Relaxed crystal structures

Sr2NdSmMn4O12 (Cm), relaxed in r2SCAN:
{"group": "Cm", "cell": {"a": 7.738, "b": 7.606, "c": 7.632, "beta": 90.47}, "sites": [["Sr", "2a", 0, 0, 0], ["Sr", "2a", 0.4999, 0, 0.4996], ["Nd", "2a", 0.0005, 0, 0.4938], ["Sm", "2a", 0.5032, 0, 0.9917], ["Mn", "4b", 0.2508, 0.25, 0.2492], ["Mn", "4b", 0.2504, 0.2498, 0.751], ["O", "2a", 0.241, 0, 0.7884], ["O", "2a", 0.2824, 0, 0.2068], ["O", "2a", 0.7384, 0, 0.286], ["O", "2a", 0.7779, 0, 0.711], ["O", "4b", 0.0007, 0.226, 0.2554], ["O", "4b", 0.0002, 0.2735, 0.7581], ["O", "4b", 0.2393, 0.2914, 0.0009], ["O", "4b", 0.2421, 0.2115, 0.5009]]}

MnO (P63mc), relaxed in r2SCAN:
{"group": "P6_3mc", "cell": {"a": 3.305, "c": 5.433}, "sites": [["Mn", "2b", "1/3", "2/3", 0], ["O", "2b", "1/3", "2/3", 0.3724]]}

NdMn7O12 (Im-3), relaxed in r2SCAN:
{"group": "Im-3", "cell": {"a": 7.436}, "sites": [["Nd", "2a", 0, 0, 0], ["Mn", "6b", 0, 0.5, 0.5], ["Mn", "8c", 0.25, 0.25, 0.25], ["O", "24g", 0, 0.175, 0.3076]]}

Sr2MnO4 (I4/mmm), relaxed in r2SCAN:
{"group": "I4/mmm", "cell": {"a": 3.781, "c": 12.494}, "sites": [["Sr", "4e", 0, 0, 0.3557], ["Mn", "2a", 0, 0, 0], ["O", "4c", 0, 0.5, 0], ["O", "4e", 0, 0, 0.1552]]}

MnO2 (Pnma), relaxed in r2SCAN:
{"group": "Pnma", "cell": {"a": 9.209, "b": 2.846, "c": 4.52}, "sites": [["Mn", "4c", 0.1348, 0.25, 0.0287], ["O", "4c", 0.2797, 0.25, 0.3197], ["O", "4c", 0.4652, 0.25, 0.7142]]}

Mn3O4 (Pbcm), relaxed in r2SCAN:
{"group": "Pbcm", "cell": {"a": 3.006, "b": 9.744, "c": 9.586}, "sites": [["Mn", "4d", 0.1952, 0.1426, 0.25], ["Mn", "8e", 0.2966, 0.6161, 0.5694], ["O", "4c", 0.1262, 0.25, 0], ["O", "4d", 0.3045, 0.7977, 0.25], ["O", "8e", 0.2978, 0.53, 0.1119]]}

SmMnO3 (Pnma), relaxed in r2SCAN:
{"group": "Pnma", "cell": {"a": 5.86, "b": 7.464, "c": 5.353}, "sites": [["Sm", "4c", 0.0787, 0.25, 0.4832], ["Mn", "4a", 0, 0, 0], ["O", "4c", 0.4737, 0.25, 0.5975], ["O", "8d", 0.1791, 0.5483, 0.709]]}

SrMn7O12 (Im-3), relaxed in r2SCAN:
{"group": "Im-3", "cell": {"a": 7.395}, "sites": [["Sr", "2a", 0, 0, 0], ["Mn", "6b", 0, 0.5, 0.5], ["Mn", "8c", 0.25, 0.25, 0.25], ["O", "24g", 0, 0.1799, 0.3116]]}

SrSm3Mn4O12 (Pm), relaxed in r2SCAN:
{"group": "Pm", "cell": {"a": 5.403, "b": 7.657, "c": 5.496, "beta": 89.93}, "sites": [["Sr", "1a", -0.0019, 0, -0.0087], ["Sm", "1a", 0.4793, 0, 0.5069], ["Sm", "1b", 0.4994, 0.5, 0.4139], ["Sm", "1b", 0.9805, 0.5, 0.909], ["Mn", "2c", 0.4895, 0.2503, 0.9605], ["Mn", "2c", 0.9928, 0.25, 0.4566], ["O", "1a", 0.5472, 0, 0.935], ["O", "1a", 0.9096, 0, 0.4541], ["O", "1b", 0.0685, 0.5, 0.4726], ["O", "1b", 0.4087, 0.5, 0.9823], ["O", "2c", 0.2124, 0.2212, 0.7379], ["O", "2c", 0.2886, 0.2139, 0.2566], ["O", "2c", 0.7082, 0.2959, 0.6736], ["O", "2c", 0.7766, 0.2982, 0.1732]]}

Sr2NdMn3O9 (C2/c), relaxed in r2SCAN:
{"group": "C2/c", "cell": {"a": 9.29, "b": 5.471, "c": 13.176, "beta": 88.85}, "sites": [["Sr", "8f", 0.1664, 0.5027, 0.4172], ["Nd", "4e", 0, 1.0042, 0.25], ["Mn", "4a", 0, 0, 0], ["Mn", "8f", 0.1671, 0.5023, 0.1657], ["O", "4e", 0, 0.453, 0.25], ["O", "8f", 0.0668, 0.2451, 0.5929], ["O", "8f", 0.0964, 0.2473, 0.0827], ["O", "8f", 0.1644, 0.0409, 0.4143], ["O", "8f", 0.2294, 0.2272, 0.7541]]}

Sr4NdMn5O15 (C2/m), relaxed in r2SCAN:
{"group": "C2/m", "cell": {"a": 16.049, "b": 5.408, "c": 6.592, "beta": 105.17}, "sites": [["Sr", "4i", 0.2004, 0, 0.7997], ["Sr", "4i", 0.3997, 0, 0.5983], ["Nd", "2a", 0, 0, 0], ["Mn", "2c", 0, 0, 0.5], ["Mn", "4i", 0.2007, 0, 0.3021], ["Mn", "4i", 0.3992, 0, 0.099], ["O", "2b", 0, 0.5, 0], ["O", "4f", 0.25, 0.25, 0.5], ["O", "4i", 0.0981, 0, 0.3943], ["O", "4i", 0.2995, 0, 0.1962], ["O", "8j", 0.0483, 0.2448, 0.7047], ["O", "8j", 0.1452, 0.2469, 0.0964]]}

Sr3Mn2O7 (I4/mmm), relaxed in r2SCAN:
{"group": "I4/mmm", "cell": {"a": 3.788, "c": 20.065}, "sites": [["Sr", "2a", 0, 0, 0], ["Sr", "4e", 0, 0, 0.1834], ["Mn", "4e", 0, 0, 0.4036], ["O", "2b", 0, 0, 0.5], ["O", "4e", 0, 0, 0.3087], ["O", "8g", 0, 0.5, 0.0956]]}

SrMnO3 (P63/mmc), relaxed in r2SCAN:
{"group": "P6_3/mmc", "cell": {"a": 5.417, "c": 13.358}, "sites": [["Sr", "2b", 0, 0, 0.25], ["Sr", "4f", "1/3", "2/3", 0.089], ["Mn", "2a", 0, 0, 0], ["Mn", "4f", "1/3", "2/3", 0.6565], ["O", "6h", 0.5144, 0.0288, 0.25], ["O", "12k", 0.1648, 0.3296, 0.5811]]}
